Relaxed structures from a DFT study of the gas-phase protolysis MoO2Cl2 + HN(CH3)2 → MoO2(N(CH3)2)Cl + HCl

They can include metastable forms and fragments. Learned potentials proposed many of the starting structures.

The reactants' complex (2 C, 2 Cl, 7 H, 1 Mo, 1 N and 2 O atoms, singlet), relaxed in ωB97X-D3(BJ):
15
pbc="F F F"
Mo -1.194 -0.458 -1.293
Cl -2.684 0.777 0.031
Cl -2.957 -1.214 -2.531
O -0.252 0.337 -2.414
O -0.439 -1.879 -0.845
C 1.582 0.5 -0.16
H 1.91 -0.525 -0.38
H 1.654 1.096 -1.077
H 2.23 0.929 0.622
N 0.177 0.459 0.293
H -0.166 1.409 0.404
C 0.058 -0.225 1.597
H 0.69 0.267 2.353
H 0.38 -1.268 1.475
H -0.989 -0.206 1.926
